Relaxed structures from a DFT study of the aqueous cleavage of the Al-O bond of AlF2(H2O)-OAl(OH)2(H2O) (a cluster model of Al2O3) by HF; 3 further explicit waters

They can include metastable forms and fragments. Learned potentials proposed many of the starting structures.

The reactants' complex (2 Al, 3 F, 13 H and 8 O atoms, singlet), relaxed in B3LYP-D4 in a continuum of water:
26
pbc="F F F"
O -0.117 -0.096 -2.087
Al -1.095 -0.708 -0.726
O -2.626 0.127 -0.69
O -1.023 -2.449 -0.621
O -0.273 -0.225 0.819
Al 1.235 0.781 1.136
O 1.979 -0.885 1.858
F 2.537 0.922 0.026
F 1.334 1.533 2.669
F 0.433 2.185 -2.314
O 0.387 2.303 0.327
O 1.449 -3.009 0.403
O -2.237 2.495 0.568
H 0.636 -0.637 -2.368
H -3.189 0.141 -1.476
H 0.18 1.132 -2.24
H -1.368 -2.999 -1.337
H 1.839 -1.714 1.294
H 2.906 -0.881 2.145
H 0.485 2.369 -0.656
H -0.599 2.415 0.499
H -0.432 -0.872 1.527
H 2.062 -3.117 -0.34
H 0.556 -2.872 -0.014
H -2.575 2.419 1.473
H -2.483 1.64 0.123

The products' complex (2 Al, 3 F, 13 H and 8 O atoms, singlet), relaxed in B3LYP-D4 in a continuum of water:
26
pbc="F F F"
O 0.331 1.734 -2.275
Al -0.597 0.253 -2.089
O -1.797 -0.177 -3.261
O -1.577 0.515 -0.555
O 0.66 -0.939 -1.741
Al 1.454 1.074 1.401
O 1.709 -0.557 0.526
F 2.808 1.837 2.136
F 0.99 0.195 2.872
F -0.124 1.799 1.217
O 1.931 1.962 -0.262
O -0.736 -1.847 2.77
O -2.398 -1.578 0.662
H -0.14 2.56 -2.453
H -1.517 -0.46 -4.142
H -1.953 -0.31 -0.073
H -1.116 1.061 0.135
H 1.528 -1.349 1.058
H 1.316 -0.731 -0.425
H 1.32 1.907 -1.076
H 2.843 1.869 -0.579
H 0.444 -1.876 -1.848
H -0.185 -2.642 2.703
H -0.098 -1.097 2.826
H -3.295 -1.509 1.023
H -1.799 -1.693 1.45

An intermediate (2 Al, 3 F, 13 H and 8 O atoms, singlet), relaxed in B3LYP-D4 in a continuum of water:
26
pbc="F F F"
O 2.966 0.262 0.806
Al 1.493 0.384 -0.088
O 1.38 1.377 -1.516
O 1.115 -1.345 -0.549
O 0.074 0.887 0.911
Al -0.879 -0.027 2.109
O -1.144 1.147 -2.419
F -1.588 1.046 3.204
F -2.091 -0.9 1.289
F 0.158 -1.114 2.907
O 1.448 -3.019 1.418
O -1.436 2.692 -0.184
O -1.345 -1.404 -1.363
H 3.365 1.064 1.169
H 2.115 1.373 -2.145
H 1.26 -2.056 0.16
H 0.166 -1.461 -0.909
H -1.299 1.387 -3.345
H -0.168 1.253 -2.256
H -1.383 -0.525 -1.811
H 0.933 -3.838 1.343
H 0.981 -2.48 2.091
H -1.543 2.243 -1.057
H -2.313 2.676 0.229
H -1.782 -1.264 -0.5
H -0.48 1.644 0.506
